Relaxed structures: R-3m NiBr2(0001) on Cmc21 Rb2S3(110)

4 cells of NiBr2(0001) on 1 of Rb2S3(110), with [1-100] along [1-10]; the film is strained by +4.8% and +1.2% in the plane and −3.3% along its normal. The learned potential PET-MAD placed the film on the substrate, for up to three pairs of terminations. DFT then relaxed up to 6 Å on each side of the interface, with the rest of the substrate held and the rest of the film rigid, and the same atoms of each slab alone.

The interface (24 Br, 12 Ni, 12 Rb and 18 S atoms), relaxed in r2SCAN+rVV10:
66
Lattice="6.3876 0 0 0 7.6384 0 0 0 48" pbc="T T F"
Rb 0.746 0.175 6.746
S 3.948 0.984 6.712
S 2.843 2.272 7.907
Rb 3.65 5.792 8.534
S 0.47 5.084 8.772
S 2.243 1.218 9.609
Rb 5.454 2.099 9.747
S 6.28 6.232 10.421
S 4.927 5.061 11.506
Rb 1.731 3.839 11.777
Rb 2.934 0.02 12.644
S 6.152 1.253 12.902
S 4.808 2.417 13.992
Rb 5.66 5.951 14.606
S 2.492 5.072 14.866
S 4.2 1.253 15.613
Rb 1.033 2.132 15.873
S 1.885 6.236 16.486
S 0.541 5.072 17.576
Rb 3.758 3.839 17.835
Rb 4.926 0.032 18.706
S 1.762 1.264 18.999
S 0.392 2.449 20.049
Rb 1.187 5.952 20.724
S 4.417 5.02 20.846
S 6.126 1.293 21.658
Rb 2.936 1.988 22.076
S 3.838 6.147 22.496
S 2.61 4.986 23.663
Rb 5.814 3.991 23.876
Br 1.413 0.197 26.764
Br 4.602 2.109 26.758
Br 1.404 4.004 26.79
Br 4.616 5.928 26.775
Ni 5.681 0.19 28.167
Ni 2.464 2.095 28.174
Ni 5.669 4.021 28.189
Ni 2.478 5.935 28.162
Br 3.543 0.198 29.534
Br 0.336 2.104 29.548
Br 3.529 4.015 29.537
Br 0.352 5.928 29.547
Br 5.694 0.198 32.737
Br 2.5 2.108 32.737
Br 5.694 4.018 32.737
Br 2.5 5.927 32.737
Ni 3.565 0.198 34.108
Ni 0.371 2.108 34.108
Ni 3.565 4.018 34.108
Ni 0.371 5.927 34.108
Br 1.436 0.198 35.48
Br 4.629 2.108 35.48
Br 1.436 4.018 35.48
Br 4.629 5.927 35.48
Br 3.565 0.198 38.605
Br 0.371 2.108 38.605
Br 3.565 4.018 38.605
Br 0.371 5.927 38.605
Ni 1.436 0.198 39.977
Ni 4.629 2.108 39.977
Ni 1.436 4.018 39.977
Ni 4.629 5.927 39.977
Br 5.694 0.198 41.348
Br 2.5 2.108 41.348
Br 5.694 4.018 41.348
Br 2.5 5.927 41.348

The slab of Cmc21 Rb2S3(110) alone (12 Rb and 18 S atoms), relaxed in r2SCAN+rVV10:
30
Lattice="6.3876 0 0 0 7.6384 0 0 0 30.24" pbc="T T F"
Rb 0.746 0.175 6.631
S 3.948 0.984 6.597
S 2.843 2.272 7.792
Rb 3.65 5.792 8.419
S 0.47 5.084 8.657
S 2.243 1.218 9.494
Rb 5.454 2.099 9.632
S 6.28 6.232 10.306
S 4.927 5.061 11.391
Rb 1.731 3.839 11.663
Rb 2.934 0.02 12.529
S 6.152 1.253 12.787
S 4.808 2.417 13.877
Rb 5.66 5.951 14.491
S 2.492 5.072 14.751
S 4.2 1.253 15.498
Rb 1.033 2.132 15.758
S 1.885 6.236 16.371
S 0.541 5.072 17.461
Rb 3.758 3.839 17.72
Rb 4.946 0.028 18.571
S 1.759 1.252 18.865
S 0.403 2.433 19.943
Rb 1.226 5.943 20.601
S 4.423 5.042 20.745
S 6.179 1.265 21.568
Rb 3.003 1.987 21.84
S 3.843 6.126 22.436
Rb 5.918 4.007 23.587
S 2.705 4.86 23.625

The strained slab of R-3m NiBr2(0001) alone (24 Br and 12 Ni atoms), relaxed in r2SCAN+rVV10:
36
Lattice="6.3876 0 0 0 7.6384 0 0 0 28" pbc="T T F"
Br 1.41 0.199 6.76
Br 4.604 2.108 6.76
Br 1.41 4.018 6.76
Br 4.604 5.927 6.76
Ni 5.668 0.199 8.132
Ni 2.474 2.108 8.132
Ni 5.668 4.018 8.132
Ni 2.474 5.927 8.132
Br 3.539 0.199 9.503
Br 0.345 2.108 9.503
Br 3.539 4.018 9.503
Br 0.345 5.927 9.503
Br 5.668 0.199 12.628
Br 2.474 2.108 12.628
Br 5.668 4.018 12.628
Br 2.474 5.927 12.628
Ni 3.539 0.199 14
Ni 0.345 2.108 14
Ni 3.539 4.018 14
Ni 0.345 5.927 14
Br 1.41 0.199 15.371
Br 4.604 2.108 15.371
Br 1.41 4.018 15.371
Br 4.604 5.927 15.371
Br 3.539 0.199 18.497
Br 0.345 2.108 18.497
Br 3.539 4.018 18.497
Br 0.345 5.927 18.497
Ni 1.41 0.199 19.868
Ni 4.604 2.108 19.868
Ni 1.41 4.018 19.868
Ni 4.604 5.927 19.868
Br 5.668 0.199 21.24
Br 2.474 2.108 21.24
Br 5.668 4.018 21.24
Br 2.474 5.927 21.24
